Relaxed structures: I-42d CuAlS2(110) on Cmcm Ta3N5(001)

2 cells of CuAlS2(110) on 4 of Ta3N5(001), with [1-10] along [100]; the film is strained by +3.8% and −2.0% in the plane and +0.0% along its normal. The learned potential PET-MAD placed the film on the substrate, for up to three pairs of terminations. DFT then relaxed up to 6 Å on each side of the interface, with the rest of the substrate held and the rest of the film rigid, and the same atoms of each slab alone.

The interface (20 Al, 20 Cu, 100 N, 40 S and 60 Ta atoms), relaxed in r2SCAN+rVV10:
240
Lattice="-7.7481 0 0 0 -10.2404 0 0 0 57.6" pbc="T T F"
N -5.814 -8.221 7.289
N -1.94 -8.221 7.289
N -3.877 -3.101 7.289
N -0.003 -3.101 7.289
Ta -3.877 -8.779 7.554
Ta -0.003 -8.779 7.554
Ta -5.814 -3.659 7.554
Ta -1.94 -3.659 7.554
N -5.813 -5.424 8.011
N -1.939 -5.424 8.011
N -3.876 -0.303 8.011
N -0.002 -0.303 8.011
Ta -5.812 -7 9.114
Ta -1.938 -7 9.114
Ta -3.875 -1.879 9.114
Ta -0.001 -1.879 9.114
N -3.875 -7.733 9.224
N -0.001 -7.733 9.224
N -5.812 -2.613 9.224
N -1.938 -2.613 9.224
N -5.809 -5.583 10.622
N -1.935 -5.583 10.622
N -7.746 -0.463 10.622
N -3.873 -0.463 10.622
N -5.812 -8.254 11.026
N -1.938 -8.254 11.026
N -3.875 -3.133 11.026
N -0.001 -3.133 11.026
Ta -7.745 -8.86 11.223
Ta -3.872 -8.86 11.223
Ta -5.809 -3.74 11.223
Ta -1.935 -3.74 11.223
Ta -5.811 -6.489 12.436
Ta -1.937 -6.489 12.436
Ta -3.874 -1.369 12.436
Ta 0 -1.369 12.436
N -3.874 -7.083 12.576
N 0 -7.083 12.576
N -5.811 -1.963 12.576
N -1.937 -1.963 12.576
N -3.874 -9.759 13.043
N 0 -9.759 13.043
N -5.811 -4.639 13.043
N -1.937 -4.639 13.043
Ta -3.874 -8.224 14.387
Ta 0 -8.224 14.387
N -5.811 -7.547 14.387
N -1.937 -7.547 14.387
Ta -5.811 -3.104 14.387
Ta -1.937 -3.104 14.387
N -3.874 -2.426 14.387
N 0 -2.426 14.387
N -3.874 -9.759 15.731
N 0 -9.759 15.731
N -5.811 -4.639 15.731
N -1.937 -4.639 15.731
N -3.874 -7.083 16.199
N 0 -7.083 16.199
N -5.811 -1.963 16.199
N -1.937 -1.963 16.199
Ta -5.811 -6.489 16.339
Ta -1.937 -6.489 16.339
Ta -3.874 -1.369 16.339
Ta 0 -1.369 16.339
Ta -3.874 -8.872 17.572
Ta 0 -8.872 17.572
Ta -5.811 -3.752 17.572
Ta -1.937 -3.752 17.572
N -5.811 -8.278 17.712
N -1.937 -8.278 17.712
N -3.874 -3.158 17.712
N 0 -3.158 17.712
N -5.811 -5.602 18.179
N -1.937 -5.602 18.179
N -3.874 -0.482 18.179
N 0 -0.482 18.179
N -3.874 -7.814 19.523
N 0 -7.814 19.523
Ta -5.811 -7.136 19.523
Ta -1.937 -7.136 19.523
N -5.811 -2.694 19.523
N -1.937 -2.694 19.523
Ta -3.874 -2.016 19.523
Ta 0 -2.016 19.523
N -5.811 -5.602 20.867
N -1.937 -5.602 20.867
N -3.874 -0.482 20.867
N 0 -0.482 20.867
N -5.811 -8.278 21.335
N -1.937 -8.278 21.335
N -3.874 -3.158 21.335
N 0 -3.158 21.335
Ta -3.874 -8.872 21.475
Ta 0 -8.872 21.475
Ta -5.811 -3.752 21.475
Ta -1.937 -3.752 21.475
Ta -5.811 -6.489 22.708
Ta -1.937 -6.489 22.708
Ta -3.874 -1.369 22.708
Ta 0 -1.369 22.708
N -3.874 -7.083 22.848
N 0 -7.083 22.848
N -5.811 -1.963 22.848
N -1.937 -1.963 22.848
N -3.874 -9.759 23.315
N 0 -9.759 23.315
N -5.811 -4.639 23.315
N -1.937 -4.639 23.315
Ta -3.874 -8.224 24.659
Ta 0 -8.224 24.659
N -5.811 -7.547 24.659
N -1.937 -7.547 24.659
Ta -5.811 -3.104 24.659
Ta -1.937 -3.104 24.659
N -3.874 -2.426 24.659
N 0 -2.426 24.659
N -3.874 -9.759 26.003
N 0 -9.759 26.003
N -5.811 -4.639 26.003
N -1.937 -4.639 26.003
N -3.874 -7.083 26.471
N 0 -7.083 26.471
N -5.811 -1.963 26.471
N -1.937 -1.963 26.471
Ta -5.811 -6.489 26.611
Ta -1.937 -6.489 26.611
Ta -3.874 -1.369 26.611
Ta 0 -1.369 26.611
Ta -3.842 -8.862 27.822
Ta -7.734 -8.848 27.821
Ta -5.83 -3.728 27.815
Ta -1.966 -3.743 27.823
N -1.906 -8.288 27.935
N -3.905 -3.164 27.94
N -5.781 -8.253 27.966
N -0.03 -3.136 27.963
N -5.811 -5.566 28.496
N -1.932 -5.588 28.467
N -3.885 -0.468 28.47
N -7.739 -0.448 28.497
N -7.658 -7.79 29.747
N -3.82 -7.783 29.72
N -5.901 -2.687 29.743
N -1.992 -2.66 29.724
Ta -5.738 -7.095 29.814
Ta -0.075 -1.974 29.823
Ta -1.871 -7.109 29.864
Ta -3.939 -2.005 29.853
N -1.842 -8.698 31.22
N -3.978 -3.552 31.253
N -3.929 -0.73 31.339
Ta -3.772 -9.085 31.366
Ta -7.683 -9.011 31.423
N -1.883 -5.857 31.353
N -5.82 -5.799 31.419
Ta -2.035 -3.961 31.383
Ta -5.879 -3.902 31.409
N -0.001 -0.683 31.423
N -5.678 -8.431 31.474
N -0.119 -3.331 31.455
Al -5.591 -6.98 32.873
Al -0.355 -1.821 32.861
Cu -1.589 -6.226 33.239
Cu -4.081 -1.147 33.224
S -7.577 -7.849 33.538
S -3.433 -7.841 33.457
S -2.33 -2.785 33.465
S -6.083 -2.674 33.571
S -4.979 -5.549 34.889
S -0.919 -0.347 34.927
Al -2.789 -9.314 35.128
Cu -3.087 -4.277 35.134
Cu -6.805 -9.303 35.217
S -0.943 -5.261 35.212
Al -6.68 -4.165 35.223
S -4.757 -0.191 35.175
S -2.785 -7.94 36.929
Cu -4.735 -6.648 36.905
Cu -1 -1.523 36.892
S -6.724 -7.912 37.027
Al -0.894 -6.698 36.966
S -6.748 -2.783 36.988
S -2.939 -2.844 36.971
Al -4.819 -1.585 36.974
Al -6.739 -9.262 38.829
Cu -2.875 -9.256 38.824
S -0.958 -5.391 38.804
Cu -6.749 -4.136 38.824
Al -2.865 -4.142 38.829
S -4.832 -0.271 38.804
S -4.778 -5.378 38.859
S -0.904 -0.258 38.859
S -2.893 -7.95 40.718
S -6.713 -7.939 40.664
Al -4.8 -6.702 40.693
Cu -0.934 -6.697 40.701
S -6.767 -2.83 40.718
S -2.839 -2.818 40.664
Cu -4.808 -1.576 40.701
Al -0.926 -1.582 40.693
S -4.832 -5.391 42.535
S -0.958 -0.271 42.535
Cu -6.749 -9.256 42.555
Al -2.865 -9.262 42.559
S -0.904 -5.378 42.59
Al -6.739 -4.142 42.559
Cu -2.875 -4.136 42.555
S -4.778 -0.258 42.59
S -6.767 -7.95 44.449
S -2.839 -7.939 44.395
Cu -4.808 -6.697 44.432
Al -0.926 -6.702 44.424
S -6.713 -2.818 44.395
S -2.893 -2.83 44.449
Al -4.8 -1.582 44.424
Cu -0.934 -1.576 44.432
Cu -2.851 -9.259 46.333
Al -6.749 -9.248 46.295
S -4.767 -5.394 46.305
S -0.959 -5.367 46.261
Cu -6.725 -4.139 46.333
Al -2.875 -4.128 46.295
S -0.893 -0.274 46.305
S -4.832 -0.247 46.261
S -6.714 -7.894 48.099
S -2.84 -2.774 48.099
S -2.813 -7.879 48.176
Al -4.758 -6.717 48.167
S -6.687 -2.759 48.176
Al -0.884 -1.597 48.167
Cu -0.817 -6.417 48.326
Cu -4.691 -1.297 48.326
Al -3.005 -9.703 49.447
Al -6.879 -4.583 49.447
Cu -6.676 -9.658 49.49
Cu -2.802 -4.538 49.49
S -4.873 -5.423 49.989
S -0.999 -0.302 49.989
S -0.922 -5.385 50.334
S -4.796 -0.265 50.334

The strained slab of I-42d CuAlS2(110) alone (20 Al, 20 Cu and 40 S atoms), relaxed in r2SCAN+rVV10:
80
Lattice="-7.7481 0 0 0 -10.2404 0 0 0 30.72" pbc="T T F"
S -6.745 -7.953 6.643
S -2.871 -2.833 6.642
S -2.932 -7.974 6.979
S -6.806 -2.854 6.979
Al -4.942 -7.133 7.516
Cu -0.861 -7.067 7.461
Al -1.068 -2.012 7.516
Cu -4.735 -1.947 7.461
Cu -6.651 -8.993 8.654
Cu -2.776 -3.873 8.653
Al -2.833 -9.258 8.809
S -4.762 -5.31 8.799
Al -6.707 -4.138 8.809
S -0.888 -0.189 8.8
S -0.911 -5.325 8.885
S -4.785 -0.205 8.886
S -6.778 -7.92 10.722
S -2.833 -7.945 10.675
Cu -4.79 -6.679 10.664
Al -0.943 -6.678 10.696
S -6.707 -2.825 10.675
S -2.904 -2.8 10.722
Al -4.818 -1.558 10.696
Cu -0.917 -1.559 10.664
S -0.959 -5.381 12.538
S -4.833 -0.261 12.538
Al -6.74 -9.252 12.563
Cu -2.876 -9.246 12.559
S -4.779 -5.368 12.593
Cu -6.75 -4.126 12.559
Al -2.866 -4.132 12.563
S -0.905 -0.248 12.593
S -6.714 -7.929 14.398
Al -4.801 -6.692 14.428
Cu -0.935 -6.687 14.435
S -2.84 -2.808 14.398
Cu -4.809 -1.567 14.435
Al -0.927 -1.572 14.428
S -2.894 -7.94 14.453
S -6.768 -2.82 14.453
Al -2.866 -9.252 16.294
Cu -6.75 -9.246 16.289
S -4.833 -5.381 16.269
S -0.905 -5.368 16.324
Al -6.74 -4.132 16.294
Cu -2.876 -4.126 16.289
S -0.959 -0.261 16.269
S -4.779 -0.248 16.324
S -2.84 -7.929 18.129
S -6.714 -2.808 18.129
S -6.768 -7.94 18.184
Cu -4.809 -6.687 18.166
Al -0.927 -6.692 18.158
S -2.894 -2.82 18.184
Al -4.801 -1.572 18.158
Cu -0.935 -1.567 18.166
Al -6.75 -9.239 20.029
S -4.768 -5.385 20.039
S -0.96 -5.357 19.996
Al -2.876 -4.118 20.029
S -0.894 -0.264 20.039
S -4.834 -0.237 19.996
Cu -2.852 -9.249 20.067
Cu -6.726 -4.129 20.067
S -6.715 -7.885 21.833
S -2.841 -2.764 21.833
S -2.814 -7.869 21.911
Al -4.759 -6.707 21.901
S -6.688 -2.749 21.911
Al -0.885 -1.587 21.901
Cu -0.818 -6.407 22.06
Cu -4.692 -1.287 22.06
Al -3.006 -9.693 23.181
Cu -6.677 -9.648 23.225
Al -6.88 -4.573 23.181
Cu -2.803 -4.528 23.225
S -4.875 -5.413 23.723
S -1 -0.293 23.723
S -0.924 -5.375 24.069
S -4.798 -0.255 24.069
